Relaxed crystal structures

LaUN2 (R-3m), relaxed in r2SCAN:
{"group": "R-3m", "cell": {"a": 3.565, "c": 17.78}, "sites": [["La", "3a", 0, 0, 0], ["U", "3b", 0, 0, 0.5], ["N", "6c", 0, 0, 0.2331]]}

CaUN2 (R-3m), relaxed in r2SCAN:
{"group": "R-3m", "cell": {"a": 3.52, "c": 17.078}, "sites": [["Ca", "3a", 0, 0, 0], ["U", "3b", 0, 0, 0.5], ["N", "6c", 0, 0, 0.2387]]}

U2CN (R-3m), relaxed in r2SCAN:
{"group": "R-3m", "cell": {"a": 3.524, "c": 16.921}, "sites": [["C", "3a", 0, 0, 0], ["N", "3b", 0, 0, 0.5], ["U", "6c", 0, 0, 0.2483]]}

U2AsP (R-3m), relaxed in r2SCAN:
{"group": "R-3m", "cell": {"a": 4.001, "c": 20.961}, "sites": [["P", "3a", 0, 0, 0], ["As", "3b", 0, 0, 0.5], ["U", "6c", 0, 0, 0.2533]]}

U2PS (R-3m), relaxed in r2SCAN:
{"group": "R-3m", "cell": {"a": 4.095, "c": 18.583}, "sites": [["P", "3a", 0, 0, 0], ["S", "3b", 0, 0, 0.5], ["U", "6c", 0, 0, 0.2503]]}

CuUN2 (R-3m), relaxed in r2SCAN:
{"group": "R-3m", "cell": {"a": 3.592, "c": 16.569}, "sites": [["Cu", "3a", 0, 0, 0], ["U", "3b", 0, 0, 0.5], ["N", "6c", 0, 0, 0.1102]]}

KUN2 (R-3m), relaxed in r2SCAN:
{"group": "R-3m", "cell": {"a": 3.548, "c": 19.085}, "sites": [["K", "3a", 0, 0, 0], ["U", "3b", 0, 0, 0.5], ["N", "6c", 0, 0, 0.22]]}

NaUN2 (R-3m), relaxed in HSE06:
{"group": "R-3m", "cell": {"a": 3.5, "c": 16.945}, "sites": [["Na", "3a", 0, 0, 0], ["U", "3b", 0, 0, 0.5], ["N", "6c", 0, 0, 0.2268]]}

NaUN2 (P63/mmc), relaxed in r2SCAN:
{"group": "P6_3/mmc", "cell": {"a": 3.515, "c": 11.446}, "sites": [["U", "2a", 0, 0, 0], ["Na", "2d", "1/3", "2/3", 0.75], ["N", "4f", "1/3", "2/3", 0.0899]]}

NaUN2 (C2/c), relaxed in r2SCAN:
{"group": "C2/c", "cell": {"a": 6.732, "b": 13.51, "c": 6.267, "beta": 124.34}, "sites": [["U", "4e", 0, 0.9447, 0.25], ["U", "4e", 0, 0.682, 0.25], ["Na", "4e", 0, 0.4285, 0.25], ["Na", "4e", 0, 0.1955, 0.25], ["N", "8f", 0.2132, 0.0619, 0.1717], ["N", "8f", 0.2489, 0.3137, 0.1753]]}
